Relaxed structures from a DFT study of an O vacancy near the interface of amorphous HfO2 on amorphous Al2O3

They can include metastable forms and reference structures, such as a clean host or a free molecule. Learned potentials proposed many of the starting structures, and made any amorphous part.

A periodic cell (Al104Hf80O315), relaxed in HSE06:
499
Lattice="11 11 0 -11 11 0 0 0 23.3476" pbc="T T T"
Al 3.32 7.173 0.018
O 0.768 4.518 0.148
O 0.756 15.51 0.143
Hf 0.061 6.555 0.242
Hf 0.059 17.554 0.232
Hf 1.195 9.501 0.344
Hf 1.212 20.512 0.336
Hf 4.69 13.28 0.424
O -1.32 3.072 0.503
O 3.774 5.469 0.524
O -8.582 11.19 0.476
O 2.411 11.17 0.532
Hf -6.307 13.364 0.535
O -1.333 14.078 0.507
O 3.754 16.405 0.496
O -3.786 7.275 0.58
O 7.157 7.276 0.609
Hf -6.395 9.841 0.811
Hf 8.173 12.842 0.796
Hf -2.843 12.85 0.803
Hf 4.532 9.998 0.977
O -0.889 8.253 1.149
Hf -2.879 8.947 1.071
Hf 8.097 8.953 1.087
O 1.773 18.591 1.13
O 1.765 7.612 1.161
O -6.527 7.742 1.246
O -0.897 19.258 1.153
O 4.434 7.837 1.33
O -2.387 11.002 1.477
O 8.61 10.99 1.472
O -3.539 4.975 1.567
O -3.511 15.993 1.579
O 1.006 1.937 1.684
O -4.648 9.797 1.747
O 0.996 12.944 1.675
O 6.34 9.831 1.792
Hf -5.663 5.773 1.853
Hf 5.372 5.842 1.864
O -0.82 5.638 1.995
O 4.402 12.133 1.989
O 5.054 14.729 1.951
O -5.911 14.821 2.004
O -0.796 16.658 2.01
Hf 0.086 3.775 2.147
Hf 0.076 14.774 2.141
O -6.736 12.393 2.195
O 0.892 9.873 2.356
O 0.968 20.818 2.375
O -7.473 9.928 2.451
O 3.437 9.934 2.64
O -4.026 12.721 2.569
O 7.064 12.755 2.611
Hf -8.632 11.695 2.723
Hf 2.35 11.721 2.748
O 1.635 4.436 3.05
Hf 2.914 19.025 3.004
Hf 2.907 8 3.066
O 1.631 15.404 3.061
Hf -0.327 8.357 3.16
O -2.533 9.033 3.153
O 8.462 9.024 3.162
Hf -0.311 19.31 3.159
Hf -2.569 5.264 3.304
O 3.921 6.286 3.337
Hf -3.592 10.894 3.343
Hf -2.563 16.263 3.318
O 3.893 17.294 3.292
Hf 7.417 10.892 3.37
O -1.451 3.491 3.521
O -4.397 6.456 3.472
O -1.464 14.48 3.512
O -4.378 17.47 3.493
O 1.187 7.204 3.701
Hf -5.771 13.612 3.707
Hf 5.299 13.631 3.672
O 1.229 18.178 3.688
O 3.494 12.822 4.132
O -1.576 6.959 4.176
O -1.562 17.953 4.194
O -3.9 3.965 4.325
O -9.648 11.88 4.449
O 1.265 11.87 4.443
O -3.888 14.992 4.36
O -2.038 11.588 4.473
O 8.995 11.57 4.475
Hf 2.606 5.162 4.613
O -6.513 15.212 4.638
O 4.514 15.249 4.588
Hf 2.591 16.19 4.596
Hf -3.534 7.931 4.715
Hf 7.473 7.933 4.74
O -4.63 9.755 4.688
O 6.385 9.755 4.729
O -7.755 8.658 4.84
O 3.232 8.552 4.941
O -0.235 9.171 4.983
Hf 8.403 13.512 5.045
O -0.212 20.166 4.963
Hf -2.616 13.531 5.069
O -4.539 12.592 5.162
O 6.468 12.564 5.153
Hf -0.233 11.124 5.482
Hf 10.822 11.122 5.474
O 1.904 3.519 5.564
Hf -5.29 5.563 5.633
O 1.92 14.535 5.582
Hf -5.285 16.557 5.645
O -3.262 6.056 5.751
O -5.248 7.596 5.825
O 5.761 7.59 5.849
O -3.258 17.072 5.784
O 1.322 6.057 6.047
Hf -6.348 9.3 5.988
Hf 4.649 9.286 6.021
O -6.799 11.291 6.04
O 1.306 17.063 6.049
O -0.943 5.096 6.143
Hf -0.482 7.182 6.089
O 4.182 11.269 6.093
Hf -8.337 12.638 6.07
Hf 2.632 12.638 6.089
Hf -0.5 18.186 6.109
O -0.702 2.082 6.171
O -2.435 8.615 6.211
O 8.599 8.609 6.224
O -0.717 13.09 6.189
O -0.954 16.09 6.152
O 3.81 5.893 6.45
O 3.797 16.919 6.42
O -9.576 11.021 6.825
O 1.408 11.03 6.824
O -2.881 3.176 6.903
O -2.894 14.175 6.934
Hf 0.645 4.125 7.018
O -6.646 13.819 7.017
O 4.355 13.815 7.003
Hf 0.637 15.128 7.018
Hf -5.338 12.247 7.19
Hf 5.658 12.238 7.193
O 0.91 8.21 7.315
O 0.904 19.21 7.319
O -1.098 10.626 7.406
O 9.91 10.635 7.392
O -4.735 5.005 7.508
Hf -2.578 5.114 7.479
O -3.266 11.82 7.516
O 7.736 11.824 7.515
O -4.733 16.006 7.521
Hf -2.584 16.113 7.5
Hf 2.545 6.962 7.648
Hf -3.072 9.834 7.583
Hf 7.939 9.84 7.582
O -5.114 10.118 7.656
O 5.895 10.114 7.679
Hf 2.537 17.96 7.653
O 1.603 2.431 7.834
O -7.305 8.7 7.799
O 3.705 8.697 7.831
O 1.606 13.425 7.834
O -1.425 6.939 7.857
O -1.423 17.929 7.878
Hf -1.562 1.802 8.077
Hf -1.571 12.803 8.094
O -0.927 3.808 8.419
O 1.519 5.332 8.396
Hf 0.645 9.943 8.359
O -0.926 14.806 8.435
O 1.517 16.323 8.397
Hf 0.645 20.947 8.36
Hf -6.111 15.025 8.641
Hf 4.894 15.022 8.633
O -7.122 11.775 8.655
O 3.882 11.785 8.682
O -4.994 13.35 8.938
O 6.009 13.35 8.935
O 4.136 5.891 9.319
O 4.133 16.887 9.304
O 0 0.806 9.367
O -2.617 9.236 9.376
O 8.389 9.243 9.376
Hf -6.718 9.913 9.399
Hf 4.285 9.919 9.42
O -0.005 11.809 9.374
O -2.62 5.479 9.531
O -2.625 16.478 9.55
Hf -8.773 12.649 9.597
Hf 2.221 12.65 9.613
O 3.185 3.508 9.685
O -8.87 10.332 9.736
O 2.125 10.336 9.739
O 3.192 14.504 9.683
Hf -1.578 7.332 9.868
O 2.232 7.306 9.918
O -0.009 8.683 9.914
Hf -1.576 18.332 9.879
O 2.235 18.302 9.909
O -0.006 19.681 9.917
O -2.111 2.177 9.992
O -5.213 8.449 10.003
O 5.791 8.454 10.023
O -2.124 13.177 10.005
Hf 2.203 5.234 10.285
Hf 2.205 16.226 10.284
O -5.152 10.931 10.415
O 5.849 10.938 10.434
Hf -1.412 4.058 10.521
Hf -1.416 15.057 10.531
O 0.782 3.825 10.574
O 0.789 14.812 10.575
O -5.384 14.97 10.801
O 5.619 14.979 10.793
Hf -6.458 7.132 10.866
Hf 4.542 7.135 10.878
Hf -5.395 12.878 10.882
Hf 5.589 12.887 10.881
O -0.497 6.056 11.022
O -0.494 17.05 11.025
Hf -3.758 9.598 11.07
Hf 7.247 9.605 11.074
O -7.367 8.945 11.22
O 3.631 8.95 11.228
O -7.281 12.494 11.242
Hf -0.802 0.852 11.294
Hf 1.518 8.882 11.343
Hf -0.807 11.847 11.302
O 3.708 12.496 11.256
Hf 1.52 19.881 11.341
O -2.635 7.865 11.498
O -2.633 18.869 11.502
O 1.29 1.462 11.571
O 1.281 12.454 11.583
O -2.757 11.265 11.768
O 8.251 11.273 11.767
O -2.753 4.429 12.046
O 3.208 5.953 12.011
O -4.859 6.486 12.021
O 6.14 6.481 12.032
O 3.206 16.956 12.004
O -0.831 2.705 12.112
Al -4.481 4.744 12.055
O -0.013 10.114 12.106
O -0.834 13.703 12.118
O -2.762 15.424 12.057
Al -4.491 15.738 12.066
O -0.004 21.121 12.103
Al 0.871 3.183 12.228
Al 0.868 14.18 12.233
Al -8.26 12.214 12.722
Al 2.732 12.209 12.735
O -4.528 13.065 12.704
O 6.465 13.071 12.699
Al -0.261 6.268 12.775
O 1.111 7.442 12.825
Al -0.261 17.266 12.779
O 1.11 18.442 12.824
Al -3.52 7.316 12.977
O -4.173 9.08 13
O 6.83 9.082 13.002
Al -3.52 18.317 12.979
O 0.632 4.772 13.119
O 0.631 15.77 13.119
O -8.873 10.476 13.23
O 2.125 10.46 13.222
Al -2.884 12.314 13.331
Al 8.118 12.324 13.325
O 2.228 2.902 13.37
O 2.228 13.903 13.369
O -1.938 6.326 13.57
Al 2.731 6.605 13.628
O -6.748 11.644 13.638
O -1.941 17.325 13.568
Al 2.733 17.607 13.625
O 4.243 11.645 13.655
O -1.178 11.725 13.676
O 9.827 11.734 13.674
O -4.419 4.594 13.849
Al -10.664 10.67 13.874
Al 0.333 10.659 13.876
O -4.436 15.566 13.859
Al -2.633 4.536 13.969
O -7.474 8.201 14
O 3.535 8.189 13.998
Al -2.643 15.525 13.971
Al -5.372 12.536 14.194
Al 5.624 12.54 14.196
O -2.373 2.803 14.29
Al -7.424 10.027 14.264
Al 3.572 10.016 14.264
O -2.377 13.792 14.297
O 4.364 5.854 14.493
O -3.986 11.455 14.529
O 7.018 11.463 14.52
O 4.368 16.869 14.47
Al 1.504 4.087 14.684
O -4.257 7.302 14.743
O 6.744 7.294 14.74
Al -4.176 9.687 14.667
Al 6.824 9.699 14.666
Al 1.507 15.08 14.683
O 0.852 1.194 14.908
Al -0.788 2.11 14.913
O 0.853 12.188 14.894
Al -0.789 13.1 14.913
Al -6.121 7.531 15.017
Al 4.885 7.521 15.02
O 1.941 5.836 15.075
Al -5.626 15.594 15.138
Al 5.383 15.616 15.119
O 1.947 16.829 15.07
O -0.189 9.624 15.213
O -0.188 20.628 15.207
O -5.834 9.498 15.296
O 5.168 9.494 15.292
O -0.18 14.792 15.349
O -0.18 3.801 15.356
O -5.78 13.771 15.413
O 5.225 13.81 15.379
O -2.785 9.164 15.624
O 8.217 9.166 15.617
O -2.585 5.195 15.806
O -7.909 10.839 15.781
O 3.061 10.804 15.778
O -2.588 16.185 15.793
Al -2.8 7.287 15.89
Al -2.802 18.287 15.882
O 2.396 3.2 15.99
Al 2.184 12.337 16.036
Al -8.813 12.355 16.039
O 2.393 14.188 15.988
O -1.028 7.067 16.213
O -1.032 18.065 16.201
Al 9.314 10.407 16.345
O -1.37 12.193 16.321
O 9.626 12.204 16.316
Al -0.762 5.179 16.443
Al -1.694 10.4 16.36
Al -0.77 16.168 16.43
Al 0.044 8.445 16.505
Al 0.04 19.444 16.496
O -6.704 7.326 16.676
O 4.306 7.344 16.685
Al 2.272 6.253 16.809
Al 2.259 17.246 16.806
O -5.154 15.879 16.878
O 5.837 15.884 16.875
Al -6.668 10.31 17.01
Al 4.345 10.31 16.993
Al 5.503 13.41 17.147
O 1.61 18.913 17.143
O 1.614 7.914 17.153
Al -5.491 13.38 17.183
Al -3.381 4.674 17.34
O 5.294 11.739 17.301
Al -3.372 15.65 17.328
O 0.71 16.491 17.344
O 0.729 5.49 17.353
O -5.67 11.7 17.43
O -3.756 13.84 17.366
O 7.244 13.859 17.365
O -3.652 7.167 17.485
O -3.644 18.162 17.479
O -0.659 9.688 17.634
O -2.999 10.97 17.623
O 8.009 10.971 17.604
Al -2.492 12.644 17.567
Al 8.498 12.65 17.559
O -0.654 20.694 17.625
O 2.472 12.544 17.743
O -8.492 12.552 17.745
Al 2.552 3.39 17.778
Al -5.397 7.613 17.803
Al 5.616 7.628 17.807
Al 2.521 14.38 17.779
O 3.195 5.176 17.896
O -1.427 15.37 17.934
O 3.175 16.168 17.896
O -1.401 4.392 17.955
O -5.514 9.322 18.015
O 5.531 9.347 18.019
O -8.06 10.071 18.2
O 2.963 10.067 18.197
O -6.589 14.17 18.416
O 4.399 14.165 18.402
Al 4.885 15.978 18.441
Al 4.907 4.987 18.453
Al 2.112 8.659 18.681
Al 6.88 10.246 18.698
Al -4.211 10.305 18.682
Al 2.102 19.652 18.675
O 1.152 14.536 18.945
O 1.191 3.527 18.954
Al 0.177 5.014 19.026
Al 0.141 16.041 19.022
O -1.874 2.056 19.124
O -3.379 5.141 19.077
O -1.885 13.051 19.138
O -3.394 16.121 19.064
O -5.688 6.572 19.163
O 5.324 6.591 19.169
Al -0.312 10.376 19.233
Al -8.302 11.508 19.246
Al 2.681 11.503 19.242
Al -0.304 21.378 19.227
Al -3.023 7.01 19.28
Al -2.994 17.966 19.262
O -1.314 6.958 19.535
O -3.456 8.899 19.519
O 7.662 8.859 19.5
O -1.273 17.859 19.495
Al -2.179 3.848 19.584
O -10.132 11.629 19.55
O 0.853 11.631 19.551
Al -2.193 14.837 19.586
O 0.682 8.995 19.675
O 0.668 19.981 19.666
O 3.051 7.919 19.942
O 1.12 17.254 19.934
O 3.059 18.922 19.928
O 1.096 6.255 19.962
O -4.322 11.426 20.139
O 6.709 11.43 20.084
Al 1.016 2.296 20.206
Al 1.003 13.302 20.196
O -8.233 12.982 20.294
O 2.754 12.989 20.272
O 5.357 15.431 20.258
O -5.657 15.452 20.273
O -1.554 10.792 20.386
O 9.456 10.791 20.382
Al -7.026 14.224 20.395
Al 3.982 14.205 20.37
Al 0.002 18.543 20.444
O -0.721 4.216 20.541
Al -0.004 7.569 20.458
O -7.178 10.639 20.532
O 3.781 10.645 20.529
Al -2.752 12.282 20.533
Al 8.268 12.285 20.523
O -0.744 15.227 20.543
Al 2.679 6.319 20.776
Al 2.691 17.3 20.751
O -3.179 14.045 20.859
O 7.843 14.045 20.856
Al -5.271 6.083 20.966
Al 5.725 6.104 20.978
O -3.763 7.015 21.002
O -3.731 17.988 20.99
O 2.973 4.544 21.116
Al -7.019 8.885 21.126
Al 3.981 8.892 21.137
O 2.982 15.524 21.092
Al 7.255 8.723 21.206
Al -3.785 8.753 21.238
Al 5.286 11.306 21.242
Al -5.738 11.375 21.312
O 5.073 13.244 21.406
O -5.934 13.266 21.425
O 5.668 9.38 21.517
Al 6.388 14.49 21.635
O -6.682 6.951 21.685
O 4.325 6.98 21.708
O -5.369 9.384 21.715
Al -4.622 14.506 21.653
O 0.502 2.415 21.915
O 0.482 13.418 21.904
Al 9.541 10.632 22.127
Al -1.45 10.655 22.128
O 0.083 8.088 22.169
O 0.063 19.064 22.15
O -2.523 12.031 22.31
O 8.479 12.018 22.3
Al -0.627 14.872 22.35
Al -0.609 3.874 22.352
O -4.587 5.102 22.39
O 1.948 6.359 22.428
O -2.6 9.339 22.423
O 8.39 9.317 22.429
O -4.597 16.12 22.403
O 1.935 17.324 22.396
O -1.537 5.534 22.711
O -7.897 8.935 22.742
O -1.55 16.54 22.721
O 3.13 8.979 22.78
Al 2.522 4.592 22.898
O 0.083 10.96 22.886
Al 2.499 15.543 22.866
O 0.063 21.927 22.894
O 5.171 11.395 23.018
O -5.85 11.466 23.109
O -8.151 13.839 23.243
O 2.824 13.788 23.208
Al 1.383 1.59 23.289
Al -3.205 5.728 23.315
Al 1.343 12.555 23.282
O 6.618 13.725 23.291
O -4.389 13.753 23.307
Al -3.213 16.742 23.323
Al 3.304 18.108 23.328
